Relaxed point defects in Cd8Te7Se (F-43m)

Each is one defect in a periodic cell, named by the atoms that it adds and removes. Nearby atoms may have rearranged, and its site needn't be the most stable one. Unless it was free, the lattice is the bulk crystal's, which may come from another functional.

Ni in place of one Cd atom (Cd31NiSe4Te28, atomic moments summing to 1.7 μB), relaxed in r2SCAN+rVV10:
64
Lattice="0 12.9314 0 -12.9314 0 0 0 0 12.9314" pbc="T T T"
Se -6.49 0.001 0.009
Te -3.235 3.223 0.021
Se -0.002 6.445 0.009
Te -6.475 6.458 0.001
Te -9.711 9.7 0.022
Te -9.794 3.14 0.08
Te -12.806 0.129 0.187
Cd -4.917 1.547 1.554
Ni -11.269 1.667 1.562
Cd -8.11 4.823 1.595
Cd -1.492 4.837 1.573
Cd -11.387 8.018 1.553
Cd -4.837 8.096 1.62
Cd -1.586 11.347 1.614
Cd -8.096 11.443 1.574
Te -9.897 0.128 3.098
Te -12.809 3.037 3.099
Te -3.245 0.005 3.237
Te -6.47 3.224 3.228
Te -3.211 6.419 3.216
Te -9.71 6.465 3.227
Te -12.925 9.691 3.238
Te -6.515 9.721 3.216
Cd -8.161 1.608 4.778
Cd -11.326 4.774 4.776
Cd -1.624 8.077 4.841
Cd -4.857 11.307 4.841
Cd -1.52 1.559 4.87
Cd -4.912 4.907 4.902
Cd -8.028 8.022 4.902
Cd -11.374 11.419 4.871
Te -6.504 0.015 6.436
Te -3.216 3.221 6.433
Te -12.918 6.43 6.436
Te -9.713 9.719 6.432
Te -9.712 3.223 6.481
Se -6.472 6.463 6.458
Te -3.238 9.695 6.48
Se -0.013 12.923 6.471
Cd -11.388 1.547 8.018
Cd -8.023 4.911 8.015
Cd -4.915 8.02 8.013
Cd -1.557 11.375 8.03
Cd -4.838 1.617 8.077
Cd -1.614 4.84 8.084
Cd -11.315 8.096 8.077
Cd -8.094 11.319 8.084
Te -9.71 0.018 9.712
Te -3.209 0.001 9.733
Te -12.916 3.226 9.713
Te -6.49 3.224 9.705
Te -9.709 6.444 9.706
Te -3.228 6.481 9.695
Te -6.452 9.707 9.696
Te 0.001 9.724 9.733
Cd -4.836 4.844 11.303
Cd -8.089 8.098 11.305
Cd -8.049 1.58 11.401
Cd -1.558 1.606 11.375
Cd -11.354 4.887 11.402
Cd -1.544 8.018 11.382
Cd -11.328 11.376 11.376
Cd -4.915 11.39 11.384
Te -3.214 9.719 12.925

Ni in place of one Cd atom (Cd31NiSe4Te28, charge +2, atomic moments summing to 1.6 μB), relaxed in r2SCAN+rVV10:
64
Lattice="0 12.9314 0 -12.9314 0 0 0 0 12.9314" pbc="T T T"
Se -6.478 0.001 0.002
Te -3.24 3.226 0.024
Te -6.501 6.433 0.011
Se -0.002 6.457 0.002
Te -9.708 9.694 0.024
Te -12.789 0.145 0.123
Te -9.893 3.043 0.176
Cd -1.52 4.886 1.542
Cd -8.047 11.414 1.542
Cd -4.917 1.544 1.551
Ni -11.359 1.575 1.643
Cd -8.137 4.796 1.61
Cd -11.389 8.016 1.552
Cd -4.839 8.095 1.611
Cd -1.578 11.354 1.62
Te -9.837 0.141 3.075
Te -12.792 3.097 3.076
Te -3.225 0.023 3.225
Te -6.457 3.228 3.221
Te -3.215 6.427 3.223
Te -9.705 6.476 3.22
Te -12.91 9.709 3.226
Te -6.506 9.719 3.223
Cd -8.116 1.641 4.805
Cd -11.293 4.819 4.806
Cd -1.616 8.099 4.836
Cd -4.834 11.318 4.837
Cd -1.506 1.56 4.865
Cd -4.912 4.916 4.914
Cd -8.019 8.024 4.913
Cd -11.376 11.431 4.866
Te -6.493 0.01 6.438
Te -3.212 3.218 6.426
Te -12.923 6.442 6.439
Te -9.716 9.726 6.425
Se -0.004 0 6.452
Te -9.717 3.217 6.48
Se -6.48 6.455 6.466
Te -3.239 9.694 6.479
Cd -11.394 1.541 8.015
Cd -8.022 4.913 8.027
Cd -4.919 8.016 8.01
Cd -1.552 11.382 8.013
Cd -4.841 1.635 8.09
Cd -1.621 4.85 8.081
Cd -11.297 8.095 8.088
Cd -8.083 11.314 8.083
Te -9.705 0.023 9.699
Te -12.911 3.229 9.699
Te -6.518 3.211 9.732
Te -9.723 6.418 9.734
Te -3.236 6.479 9.695
Te -6.454 9.698 9.696
Te -0.007 9.721 9.722
Te -3.212 12.925 9.723
Cd -1.593 1.647 11.333
Cd -4.844 4.851 11.298
Cd -8.083 8.091 11.299
Cd -11.286 11.341 11.333
Cd -8.074 1.556 11.436
Cd -11.38 4.862 11.435
Cd -1.55 8.02 11.376
Cd -4.914 11.383 11.378
Te -3.207 9.726 12.925

Ni in place of one Cd atom (Cd31NiSe4Te28, charge +4, atomic moments summing to 1.6 μB), relaxed in r2SCAN+rVV10:
64
Lattice="0 12.9314 0 -12.9314 0 0 0 0 12.9314" pbc="T T T"
Te -3.242 3.222 0.028
Te -6.502 6.433 0.008
Se -0.004 6.457 0.009
Te -9.712 9.694 0.031
Se -6.476 12.929 0.009
Te -12.775 0.159 0.145
Te -9.895 3.039 0.17
Cd -4.925 1.547 1.548
Cd -1.524 4.891 1.534
Cd -11.388 8.01 1.548
Cd -8.042 11.411 1.535
Ni -11.344 1.59 1.642
Cd -8.133 4.801 1.608
Cd -4.828 8.104 1.612
Cd -1.574 11.359 1.624
Te -9.849 0.14 3.07
Te -12.795 3.086 3.07
Te -3.229 0.026 3.225
Te -6.46 3.229 3.22
Te -3.219 6.421 3.226
Te -9.706 6.474 3.22
Te -12.908 9.704 3.228
Te -6.511 9.715 3.225
Cd -8.12 1.645 4.799
Cd -11.289 4.814 4.8
Cd -1.617 8.106 4.829
Cd -4.827 11.318 4.828
Cd -1.502 1.553 4.875
Cd -4.92 4.918 4.917
Cd -8.015 8.014 4.916
Cd -11.382 11.435 4.874
Te -6.498 0.008 6.436
Te -3.213 3.216 6.423
Te -12.927 6.436 6.436
Te -9.716 9.724 6.42
Te -9.716 3.217 6.488
Se -6.481 6.453 6.468
Te -3.244 9.691 6.481
Se -0.005 12.93 6.459
Cd -11.391 1.543 8.014
Cd -8.017 4.917 8.024
Cd -4.924 8.011 8.007
Cd -1.551 11.382 8.01
Cd -4.837 1.632 8.083
Cd -1.622 4.847 8.08
Cd -11.299 8.099 8.079
Cd -8.086 11.313 8.08
Te -9.704 0.024 9.705
Te -12.91 3.23 9.706
Te -6.518 3.209 9.738
Te -9.725 6.418 9.736
Te -3.235 6.482 9.698
Te -6.454 9.699 9.699
Te -0.01 9.719 9.725
Te -3.214 12.923 9.725
Cd -1.597 1.648 11.325
Cd -4.83 4.848 11.292
Cd -8.087 8.104 11.293
Cd -11.286 11.336 11.325
Cd -8.056 1.542 11.434
Cd -11.391 4.88 11.433
Cd -1.545 8.017 11.379
Cd -4.917 11.388 11.38
Te -3.206 9.728 12.929

Ni in place of one Cd atom (Cd31NiSe4Te28, charge -2), relaxed in r2SCAN+rVV10:
64
Lattice="0 12.9314 0 -12.9314 0 0 0 0 12.9314" pbc="T T T"
Se -6.49 0.002 0.003
Te -3.213 3.233 0.012
Te -6.498 6.435 0.018
Se -0.002 6.444 0.007
Te -9.701 9.72 0.009
Te -12.74 0.196 0.155
Te -9.909 3.026 0.202
Cd -4.912 1.56 1.542
Cd -11.375 8.025 1.542
Cd -1.522 11.413 1.51
Ni -11.323 1.609 1.625
Cd -8.188 4.746 1.55
Cd -1.472 4.833 1.633
Cd -4.837 8.097 1.587
Cd -8.1 11.463 1.626
Te -9.869 0.195 3.027
Te -12.736 3.064 3.027
Te -3.193 0.029 3.21
Te -6.475 3.231 3.231
Te -9.703 6.464 3.229
Te -3.222 6.452 3.218
Te -12.905 9.741 3.209
Te -6.481 9.714 3.215
Cd -8.164 1.552 4.762
Cd -1.445 1.655 4.805
Cd -11.381 4.774 4.759
Cd -1.594 8.114 4.806
Cd -4.819 11.339 4.806
Cd -11.278 11.488 4.806
Cd -4.914 4.915 4.891
Cd -8.018 8.022 4.89
Se -12.915 0.019 6.425
Te -6.465 0.014 6.443
Te -3.209 3.238 6.419
Te -12.919 6.47 6.442
Te -9.695 9.726 6.42
Te -9.702 3.234 6.453
Se -6.472 6.462 6.467
Te -3.223 9.71 6.469
Cd -11.373 1.561 8.016
Cd -8.034 4.902 8.021
Cd -4.905 8.027 8.005
Cd -1.523 11.41 7.995
Cd -4.832 1.652 8.073
Cd -1.603 4.848 8.078
Cd -11.28 8.101 8.074
Cd -8.086 11.331 8.081
Te -9.7 0.016 9.716
Te -12.92 3.234 9.714
Te -6.509 3.215 9.716
Te -9.723 6.422 9.72
Te -3.239 6.476 9.701
Te -6.458 9.692 9.701
Te -0.005 9.712 9.696
Te -3.221 12.928 9.695
Cd -4.853 4.831 11.317
Cd -8.103 8.077 11.316
Cd -1.543 1.551 11.378
Cd -1.532 8.016 11.38
Cd -11.385 11.392 11.379
Cd -4.918 11.401 11.378
Cd -8.118 1.639 11.479
Cd -11.302 4.815 11.483
Te -3.21 9.724 12.911

Ni in place of one Cd atom (Cd31NiSe4Te28, charge -1, atomic moments summing to 0.9 μB), relaxed in r2SCAN+rVV10:
64
Lattice="0 12.9314 0 -12.9314 0 0 0 0 12.9314" pbc="T T T"
Te -3.236 3.223 0.015
Te -6.491 6.438 0.009
Se -0.004 6.445 0.006
Te -9.704 9.693 0.016
Te -3.206 9.723 -0.001
Se -6.485 12.926 0.006
Te -9.862 3.068 0.121
Te -12.758 0.171 0.182
Cd -4.917 1.547 1.554
Cd -8.16 4.77 1.559
Cd -1.506 4.853 1.594
Cd -11.385 8.015 1.553
Cd -4.837 8.087 1.609
Cd -8.073 11.421 1.596
Cd -1.545 11.386 1.575
Ni -11.278 1.652 1.668
Te -9.85 0.091 3.071
Te -12.838 3.079 3.073
Te -3.226 0.01 3.233
Te -6.48 3.223 3.227
Te -3.231 6.431 3.228
Te -9.706 6.453 3.225
Te -12.922 9.704 3.233
Te -6.494 9.696 3.227
Cd -8.167 1.568 4.757
Cd -1.497 1.602 4.85
Cd -11.359 4.764 4.756
Cd -1.615 8.082 4.834
Cd -4.846 11.315 4.835
Cd -11.332 11.437 4.85
Cd -4.922 4.9 4.903
Cd -8.032 8.012 4.902
Te -6.494 0.011 6.442
Te -3.226 3.222 6.438
Te -12.918 6.436 6.442
Te -9.71 9.707 6.437
Se -0.002 -0.001 6.45
Te -9.716 3.213 6.453
Se -6.476 6.456 6.469
Te -3.23 9.698 6.484
Cd -11.384 1.547 8.019
Cd -8.037 4.893 8.009
Cd -4.913 8.019 8.015
Cd -1.54 11.389 8.023
Cd -4.839 1.617 8.085
Cd -1.611 4.835 8.086
Cd -11.31 8.09 8.083
Cd -8.096 11.319 8.085
Te -9.704 0.015 9.714
Te -3.204 0.003 9.731
Te -12.916 3.226 9.715
Te -6.503 3.213 9.706
Te -9.716 6.427 9.707
Te -3.23 6.478 9.702
Te -12.925 9.726 9.729
Te -6.454 9.701 9.702
Cd -4.847 4.832 11.304
Cd -8.096 8.082 11.305
Cd -8.081 1.606 11.444
Cd -1.538 1.583 11.395
Cd -11.324 4.85 11.443
Cd -1.536 8.021 11.385
Cd -11.344 11.392 11.395
Cd -4.91 11.393 11.386

Ni in place of one Cd atom (Cd31NiSe4Te28, charge +3, atomic moments summing to 0.9 μB), relaxed in r2SCAN+rVV10:
64
Lattice="0 12.9314 0 -12.9314 0 0 0 0 12.9314" pbc="T T T"
Se -6.481 0.011 0
Te -3.243 3.235 0.024
Te -6.505 6.44 0.009
Se -0.007 6.466 0.003
Te -9.712 9.706 0.023
Te -12.787 0.161 0.122
Te -9.903 3.048 0.174
Cd -4.922 1.55 1.547
Cd -1.524 4.896 1.536
Cd -11.393 8.022 1.546
Cd -8.049 11.427 1.534
Ni -11.364 1.583 1.632
Cd -8.143 4.8 1.605
Cd -4.841 8.104 1.602
Cd -1.581 11.362 1.611
Te -9.854 0.16 3.068
Te -12.788 3.094 3.068
Te -3.227 0.03 3.221
Te -6.46 3.236 3.219
Te -3.219 6.434 3.219
Te -9.708 6.485 3.217
Te -12.913 9.717 3.22
Te -6.51 9.729 3.218
Cd -8.12 1.649 4.8
Cd -11.294 4.824 4.798
Cd -1.621 8.109 4.824
Cd -4.835 11.322 4.825
Cd -1.51 1.562 4.866
Cd -4.918 4.929 4.912
Cd -8.019 8.033 4.91
Cd -11.387 11.439 4.866
Te -6.495 0.015 6.435
Te -3.215 3.226 6.418
Te -12.927 6.449 6.432
Te -9.721 9.735 6.419
Se -0.008 0.009 6.452
Te -9.718 3.226 6.482
Se -6.485 6.464 6.463
Te -3.243 9.7 6.477
Cd -11.398 1.547 8.01
Cd -8.023 4.926 8.024
Cd -4.925 8.02 8.003
Cd -1.556 11.39 8.004
Cd -4.846 1.647 8.081
Cd -1.628 4.859 8.071
Cd -11.299 8.103 8.079
Cd -8.086 11.317 8.075
Te -9.709 0.029 9.697
Te -3.218 0 9.717
Te -12.916 3.239 9.695
Te -6.525 3.218 9.734
Te -9.731 6.424 9.733
Te -3.239 6.489 9.693
Te -6.456 9.706 9.695
Te -0.016 9.726 9.717
Cd -1.603 1.658 11.317
Cd -4.847 4.859 11.288
Cd -8.088 8.098 11.29
Cd -11.292 11.342 11.318
Cd -8.077 1.557 11.433
Cd -11.394 4.874 11.433
Cd -1.555 8.026 11.374
Cd -4.918 11.391 11.376
Te -3.209 9.734 12.922

Ni in place of one Cd atom (Cd31NiSe4Te28, charge +1, atomic moments summing to 2.4 μB), loosely relaxed in r2SCAN+rVV10:
64
Lattice="0 12.9314 0 -12.9314 0 0 0 0 12.9314" pbc="T T T"
Cd -4.897 1.554 1.549
Cd -1.552 4.917 1.544
Cd -11.376 8.031 1.547
Cd -8.013 11.38 1.543
Cd -11.302 1.628 1.619
Cd -8.077 4.853 1.62
Cd -4.845 8.085 1.625
Cd -1.616 11.312 1.627
Te -0.02 3.231 3.232
Te -6.432 3.256 3.244
Te -9.674 6.498 3.244
Te -3.231 6.456 3.239
Te -6.475 9.7 3.239
Te -9.699 12.91 3.232
Te -0.023 9.675 3.265
Te -3.253 12.905 3.265
Cd -8.081 1.641 4.828
Cd -11.29 4.85 4.828
Cd -1.548 1.542 4.907
Cd -4.9 4.952 4.946
Cd -7.977 8.03 4.945
Cd -1.685 8.106 4.912
Cd -4.822 11.245 4.911
Cd -11.387 11.381 4.907
Te -6.458 0.003 6.455
Te -3.229 3.236 6.453
Te -9.678 3.253 6.488
Te -12.927 6.471 6.457
Te -9.693 9.7 6.453
Se -0.03 12.899 6.484
Se -6.348 6.582 6.569
Te -3.407 9.522 6.674
Cd -11.376 1.554 8.009
Cd -7.976 4.955 8.018
Ni -4.973 7.956 7.997
Cd -1.601 11.329 8.018
Cd -4.842 1.633 8.085
Cd -1.66 4.908 8.079
Cd -11.297 8.089 8.085
Cd -8.019 11.268 8.078
Te -3.369 6.656 9.544
Te -6.272 9.56 9.544
Te -6.474 3.244 9.699
Te -0.011 3.267 9.677
Te -9.687 6.457 9.699
Te -0.016 9.691 9.695
Te -9.662 12.919 9.675
Te -3.238 12.914 9.695
Cd -4.82 4.916 11.244
Cd -8.013 8.11 11.243
Cd -1.611 1.638 11.304
Cd -1.587 8.021 11.34
Cd -11.288 11.317 11.3
Cd -4.907 11.343 11.34
Cd -8.008 1.554 11.377
Cd -11.376 4.922 11.377
Te -9.695 3.235 12.915
Te -3.249 3.262 12.909
Te -6.459 6.47 12.917
Se -0.021 6.478 12.911
Te -9.667 9.681 12.91
Te -3.24 9.689 12.915
Se -6.451 12.91 12.911
Te -0.002 12.923 12.925

Ni in place of one Cd atom (Cd31NiSe4Te28, charge +2), relaxed in HSE06:
64
Lattice="0 12.9314 0 -12.9314 0 0 0 0 12.9314" pbc="T T T"
Se -6.49 0.019 0.001
Te -3.238 3.223 0.031
Se -12.926 6.445 0.009
Te -9.722 9.708 0.026
Te -9.825 3.102 0.104
Te -12.778 0.169 0.264
Ni -11.278 1.688 1.541
Cd -1.505 4.854 1.54
Cd -8.093 11.45 1.524
Cd -4.915 1.543 1.56
Cd -8.092 4.848 1.585
Cd -11.395 8.024 1.557
Cd -4.838 8.112 1.611
Cd -1.608 11.336 1.65
Te -9.986 0.194 3.056
Te -12.781 2.949 3.079
Te -3.259 0.008 3.239
Te -6.476 3.23 3.205
Te -3.206 6.416 3.214
Te -9.719 6.459 3.206
Te -12.928 9.688 3.234
Te -6.541 9.745 3.204
Cd -8.152 1.664 4.781
Cd -11.297 4.79 4.783
Cd -1.633 8.087 4.843
Cd -4.868 11.306 4.84
Cd -1.554 1.523 4.893
Cd -4.917 4.917 4.903
Cd -8.037 8.031 4.895
Cd -11.425 11.422 4.872
Te -6.523 0.023 6.416
Te -3.215 3.228 6.424
Te -12.923 6.427 6.424
Se -6.48 6.473 6.449
Te -9.724 9.747 6.408
Te -9.727 3.223 6.484
Te -3.25 9.699 6.476
Se -0.023 12.927 6.483
Cd -11.395 1.545 8.021
Cd -8.021 4.927 8.015
Cd -4.916 8.026 8.012
Cd -1.573 11.368 8.028
Cd -4.842 1.628 8.07
Cd -1.621 4.849 8.084
Cd -11.307 8.113 8.064
Cd -8.095 11.322 8.078
Te -9.711 0.038 9.715
Te -3.206 0.005 9.738
Te -12.904 3.228 9.717
Te -6.485 3.24 9.695
Te -9.712 6.458 9.698
Te -3.224 6.491 9.691
Te -6.455 9.719 9.686
Te -0.005 9.736 9.739
Cd -4.833 4.861 11.291
Cd -8.083 8.109 11.288
Cd -8.024 1.587 11.377
Cd -1.579 1.653 11.354
Cd -11.359 4.909 11.384
Cd -1.552 8.022 11.379
Cd -11.293 11.371 11.353
Cd -4.917 11.384 11.375
Te -6.471 6.475 12.92
Te -3.207 9.733 12.921

Ni in place of one Cd atom (Cd31NiSe4Te28, charge +1, atomic moments summing to 2.5 μB), relaxed in HSE06:
64
Lattice="0 12.9314 0 -12.9314 0 0 0 0 12.9314" pbc="T T T"
Se -6.481 0.001 0.005
Te -12.868 0.065 0.032
Te -3.233 3.229 0.022
Te -6.496 6.438 0.012
Se -0.002 6.452 0.005
Te -9.705 9.701 0.023
Te -9.842 3.09 0.157
Cd -4.91 1.548 1.552
Ni -11.381 1.553 1.599
Cd -8.126 4.808 1.619
Cd -1.505 4.866 1.568
Cd -11.386 8.023 1.552
Cd -4.846 8.088 1.619
Cd -1.595 11.338 1.612
Cd -8.068 11.431 1.567
Te -9.806 0.149 3.129
Te -12.786 3.128 3.129
Te -3.219 0.023 3.226
Te -6.448 3.234 3.225
Te -3.213 6.431 3.218
Te -9.7 6.486 3.226
Te -12.91 9.715 3.227
Te -6.503 9.723 3.217
Cd -8.097 1.647 4.825
Cd -11.288 4.837 4.825
Cd -1.614 8.1 4.829
Cd -4.835 11.32 4.829
Cd -1.5 1.576 4.861
Cd -4.899 4.916 4.906
Cd -8.018 8.036 4.905
Cd -11.358 11.434 4.862
Te -6.485 0.002 6.442
Te -3.216 3.215 6.43
Te 0 6.449 6.443
Te -9.718 9.719 6.43
Te -9.705 3.23 6.49
Se -6.478 6.457 6.462
Te -3.242 9.694 6.471
Se -0.005 12.93 6.457
Cd -11.386 1.548 8.018
Cd -8.02 4.914 8.039
Cd -4.915 8.019 8.014
Cd -1.556 11.377 8.013
Cd -4.847 1.631 8.085
Cd -1.624 4.848 8.082
Cd -11.302 8.087 8.085
Cd -8.087 11.312 8.082
Te -9.698 0.022 9.696
Te -12.912 3.238 9.696
Te -6.509 3.21 9.729
Te -9.723 6.425 9.729
Te -3.242 6.476 9.698
Te -6.458 9.693 9.697
Te -0.017 9.7 9.705
Te -3.233 12.917 9.706
Cd -1.612 1.645 11.308
Cd -4.847 4.846 11.311
Cd -8.087 8.088 11.311
Cd -11.289 11.321 11.309
Cd -8.08 1.573 11.439
Cd -11.361 4.854 11.439
Cd -1.557 8.017 11.379
Cd -4.916 11.377 11.379
Te -3.227 9.707 12.925

Ni in place of one Cd atom (Cd31NiSe4Te28, atomic moments summing to 1.8 μB), relaxed in HSE06:
64
Lattice="0 12.9314 0 -12.9314 0 0 0 0 12.9314" pbc="T T T"
Se -6.485 0.001 0.007
Te -3.239 3.224 0.022
Se -0.002 6.449 0.007
Te -9.71 9.696 0.021
Te -9.769 3.165 0.056
Te -12.827 0.107 0.164
Cd -4.915 1.553 1.557
Ni -11.271 1.662 1.571
Cd -8.097 4.837 1.605
Cd -1.506 4.847 1.569
Cd -11.381 8.019 1.556
Cd -4.837 8.097 1.621
Cd -1.597 11.335 1.627
Cd -8.087 11.428 1.57
Te -9.869 0.1 3.123
Te -12.834 3.065 3.123
Te -3.251 0.006 3.239
Te -6.468 3.226 3.23
Te -3.217 6.421 3.216
Te -9.708 6.467 3.229
Te -12.926 9.684 3.241
Te -6.513 9.716 3.216
Cd -8.149 1.614 4.79
Cd -11.321 4.786 4.789
Cd -1.628 8.073 4.843
Cd -4.862 11.306 4.844
Cd -1.533 1.551 4.878
Cd -4.908 4.905 4.899
Cd -8.03 8.026 4.899
Cd -11.382 11.404 4.879
Te -6.5 0.015 6.44
Te -3.217 3.222 6.432
Te -12.919 6.435 6.441
Te -9.711 9.717 6.432
Te -9.711 3.225 6.481
Se -6.472 6.463 6.459
Te -3.238 9.696 6.479
Se -0.013 12.922 6.477
Cd -11.382 1.552 8.021
Cd -8.026 4.909 8.017
Cd -4.912 8.024 8.017
Cd -1.563 11.37 8.035
Cd -4.837 1.616 8.074
Cd -1.615 4.839 8.083
Cd -11.317 8.097 8.073
Cd -8.094 11.319 8.084
Te -9.71 0.017 9.71
Te -3.215 0.001 9.728
Te -12.916 3.226 9.711
Te -6.484 3.226 9.699
Te -9.706 6.452 9.699
Te -3.229 6.48 9.695
Te -6.454 9.706 9.696
Te 0 9.719 9.727
Cd -4.836 4.845 11.303
Cd -8.088 8.099 11.305
Cd -8.038 1.573 11.384
Cd -1.57 1.611 11.366
Cd -11.359 4.898 11.384
Cd -1.55 8.023 11.376
Cd -11.323 11.364 11.366
Cd -4.911 11.385 11.378
Te -6.469 6.464 12.928
Te -3.217 9.716 12.925

Ni in place of one Cd atom (Cd31NiSe4Te28, charge -1, atomic moments summing to 1 μB), relaxed in HSE06:
64
Lattice="0 12.9314 0 -12.9314 0 0 0 0 12.9314" pbc="T T T"
Te -3.239 3.227 0.012
Te -6.483 6.445 0.005
Se -0.006 6.452 0.005
Te -9.702 9.691 0.013
Se -6.478 12.924 0.005
Te -9.835 3.095 0.103
Te -12.789 0.14 0.155
Cd -4.912 1.552 1.557
Cd -8.148 4.782 1.564
Cd -1.518 4.86 1.591
Cd -11.379 8.02 1.556
Cd -4.839 8.087 1.608
Cd -8.068 11.41 1.592
Cd -1.557 11.374 1.579
Ni -11.278 1.651 1.666
Te -9.823 0.073 3.098
Te -12.855 3.106 3.099
Te -3.23 0.009 3.234
Te -6.478 3.223 3.228
Te -3.235 6.436 3.229
Te -9.707 6.455 3.226
Te -12.922 9.701 3.234
Te -6.491 9.692 3.227
Cd -8.153 1.567 4.771
Cd -11.361 4.778 4.77
Cd -1.617 8.083 4.836
Cd -4.846 11.312 4.836
Cd -1.507 1.599 4.854
Cd -4.921 4.897 4.898
Cd -8.034 8.013 4.897
Cd -11.334 11.426 4.854
Te -6.485 0.005 6.449
Te -3.23 3.223 6.44
Te -12.924 6.444 6.45
Te -9.708 9.702 6.439
Te -9.712 3.218 6.454
Se -6.475 6.457 6.47
Te -3.232 9.697 6.484
Se -0.003 12.929 6.458
Cd -11.377 1.554 8.022
Cd -8.039 4.891 8.012
Cd -4.908 8.022 8.02
Cd -1.546 11.382 8.028
Cd -4.839 1.615 8.085
Cd -1.615 4.837 8.086
Cd -11.313 8.09 8.084
Cd -8.094 11.315 8.086
Te -9.702 0.012 9.71
Te -3.21 0 9.724
Te -12.918 3.228 9.71
Te -6.499 3.215 9.704
Te -9.714 6.431 9.704
Te -3.232 6.479 9.702
Te -12.928 9.72 9.724
Te -6.451 9.699 9.703
Cd -4.848 4.836 11.303
Cd -8.093 8.081 11.304
Cd -8.075 1.601 11.433
Cd -1.547 1.585 11.386
Cd -11.328 4.855 11.433
Cd -1.543 8.026 11.378
Cd -11.343 11.383 11.386
Cd -4.904 11.387 11.38
Te -3.215 9.715 12.927

Ni in place of one Cd atom (Cd31NiSe4Te28, charge +4), relaxed in HSE06:
64
Lattice="0 12.9314 0 -12.9314 0 0 0 0 12.9314" pbc="T T T"
Te -3.247 3.239 0.016
Te -6.497 6.453 0.004
Se -0.002 6.463 0.017
Te -9.715 9.7 0.034
Te -12.783 0.159 0.135
Te -9.9 3.02 0.218
Cd -4.92 1.565 1.547
Cd -1.547 4.906 1.528
Cd -8.029 11.413 1.515
Ni -11.39 1.603 1.614
Cd -8.121 4.821 1.613
Cd -11.39 8.017 1.561
Cd -4.835 8.114 1.607
Cd -1.602 11.347 1.624
Te -9.863 0.204 2.988
Te -12.783 3.112 3.047
Te -3.225 0.043 3.216
Te -6.445 3.25 3.225
Te -3.208 6.444 3.231
Te -9.71 6.477 3.225
Te -12.917 9.717 3.221
Te -6.506 9.732 3.224
Cd -8.114 1.664 4.793
Cd -11.294 4.834 4.811
Cd -1.612 8.111 4.845
Cd -4.831 11.329 4.836
Cd -1.519 1.564 4.877
Cd -4.905 4.937 4.925
Cd -8.027 8.04 4.912
Cd -11.409 11.451 4.852
Te -6.503 0.02 6.428
Se -0.009 0.012 6.449
Te -3.207 3.228 6.426
Te -9.743 9.739 6.406
Te -9.726 3.218 6.476
Te -0.003 6.434 6.452
Se -6.488 6.467 6.466
Te -3.242 9.699 6.48
Cd -11.393 1.547 8.013
Cd -8.03 4.922 8.018
Cd -4.92 8.019 8.009
Cd -1.554 11.379 8.008
Cd -4.847 1.637 8.079
Cd -1.627 4.845 8.095
Cd -11.302 8.101 8.071
Cd -8.098 11.315 8.066
Te -9.718 0.025 9.708
Te -12.911 3.216 9.71
Te -6.524 3.221 9.725
Te -9.735 6.404 9.747
Te -3.231 6.489 9.694
Te -6.458 9.706 9.692
Te -0.016 9.711 9.718
Te -3.211 12.926 9.709
Cd -1.618 1.654 11.319
Cd -4.846 4.864 11.279
Cd -8.096 8.108 11.28
Cd -11.29 11.323 11.312
Cd -8.045 1.534 11.414
Cd -11.425 4.88 11.423
Cd -1.547 8.011 11.372
Cd -4.905 11.382 11.362
Se -6.459 0.004 12.928
Te -3.198 9.724 12.91
